Relaxed structures: P4/nmm InBi(001) on R-3m MgCN2(01-12)

2 cells of InBi(001) on 3 of MgCN2(01-12), with [100] along [01-1-1]; the film is strained by +4.0% and −0.1% in the plane and −4.5% along its normal. The learned potential PET-MAD placed the film on the substrate, for up to three pairs of terminations. DFT then relaxed up to 6 Å on each side of the interface, with the rest of the substrate held and the rest of the film rigid, and the same atoms of each slab alone.

The interface (12 Bi, 21 C, 12 In, 21 Mg and 42 N atoms), relaxed in r2SCAN+rVV10:
108
Lattice="0 5.0642 0 -9.7286 0 0 0 0 46.08" pbc="T T F"
N -8.109 2.479 6.798
N -4.866 2.479 6.798
N -1.623 2.479 6.798
C -8.107 1.314 7.124
C -4.864 1.314 7.124
C -1.621 1.314 7.124
Mg -6.487 3.781 7.238
Mg -3.244 3.781 7.238
Mg -0.001 3.781 7.238
N -8.108 0.133 7.492
N -4.865 0.133 7.492
N -1.622 0.133 7.492
N -6.487 3.556 9.37
N -3.244 3.556 9.37
N -0.001 3.556 9.37
Mg -8.108 4.945 9.733
Mg -4.866 4.945 9.733
Mg -1.623 4.945 9.733
C -6.487 2.411 9.783
C -3.244 2.411 9.783
C -0.001 2.411 9.783
N -6.486 1.263 10.196
N -3.244 1.263 10.196
N -0.001 1.263 10.196
N -8.107 4.582 11.915
N -4.864 4.582 11.915
N -1.621 4.582 11.915
Mg -6.486 0.911 12.368
Mg -3.243 0.911 12.368
Mg 0 0.911 12.368
C -8.107 3.443 12.368
C -4.864 3.443 12.368
C -1.621 3.443 12.368
N -8.107 2.304 12.821
N -4.864 2.304 12.821
N -1.621 2.304 12.821
N -6.486 0.556 14.524
N -3.243 0.556 14.524
N 0 0.556 14.524
Mg -8.107 1.949 14.978
Mg -4.864 1.949 14.978
Mg -1.621 1.949 14.978
C -6.486 4.481 14.978
C -3.243 4.481 14.978
C 0 4.481 14.978
N -6.486 3.343 15.431
N -3.243 3.343 15.431
N 0 3.343 15.431
N -8.107 1.594 17.134
N -4.864 1.594 17.134
N -1.621 1.594 17.134
C -8.107 0.456 17.587
C -4.864 0.456 17.587
C -1.621 0.456 17.587
Mg -6.486 2.988 17.587
Mg -3.243 2.988 17.587
Mg 0 2.988 17.587
N -8.107 4.381 18.04
N -4.864 4.381 18.04
N -1.621 4.381 18.04
N -6.486 2.645 19.767
N 0 2.645 19.768
N -3.243 2.653 19.759
C -9.725 1.496 20.185
C -6.488 1.496 20.185
C -3.242 1.502 20.168
Mg -8.107 4.022 20.224
Mg -4.866 4.028 20.211
Mg -1.619 4.028 20.211
N -9.723 0.349 20.604
N -6.491 0.349 20.603
N -3.242 0.352 20.577
N -4.852 3.766 22.444
N -1.633 3.765 22.445
N -8.106 3.757 22.477
Mg -9.724 0.113 22.733
Mg -6.489 0.113 22.732
Mg -3.242 0.122 22.693
C -4.852 2.586 22.815
C -1.632 2.586 22.816
C -8.106 2.579 22.859
N -8.106 1.417 23.211
N -4.856 1.424 23.166
N -1.629 1.424 23.168
Bi -5.692 4.229 25.916
Bi -0.748 4.226 25.916
In -5.683 1.699 27.628
In -0.759 1.698 27.627
In -3.219 4.257 27.66
In -8.084 4.246 27.754
Bi -3.223 1.736 29.528
Bi -8.088 1.722 29.607
Bi -5.652 4.251 30.764
Bi -0.787 4.251 30.764
In -5.653 1.719 32.571
In -0.789 1.719 32.571
In -8.085 4.252 32.662
In -3.22 4.252 32.662
Bi -8.084 1.72 34.471
Bi -3.22 1.72 34.471
Bi -5.649 4.254 35.691
Bi -0.784 4.254 35.691
In -5.639 1.722 37.487
In -0.775 1.722 37.487
In -8.08 4.256 37.582
In -3.215 4.256 37.582
Bi -8.072 1.725 39.275
Bi -3.208 1.725 39.275

The strained slab of P4/nmm InBi(001) alone (12 Bi and 12 In atoms), relaxed in r2SCAN+rVV10:
24
Lattice="0 5.0642 0 -9.7286 0 0 0 0 26.88" pbc="T T F"
Bi -5.656 4.261 6.724
Bi -0.792 4.261 6.724
In -5.656 1.729 8.473
In -0.792 1.729 8.473
In -8.088 4.26 8.533
In -3.223 4.26 8.533
Bi -8.09 1.728 10.405
Bi -3.225 1.728 10.405
Bi -5.66 4.259 11.586
Bi -0.796 4.259 11.586
In -5.662 1.726 13.393
In -0.798 1.726 13.393
In -8.093 4.259 13.484
In -3.229 4.259 13.484
Bi -8.092 1.727 15.294
Bi -3.228 1.727 15.294
Bi -5.657 4.261 16.513
Bi -0.793 4.261 16.513
In -5.648 1.729 18.309
In -0.784 1.729 18.309
In -8.088 4.263 18.404
In -3.224 4.263 18.404
Bi -8.081 1.732 20.097
Bi -3.216 1.732 20.097
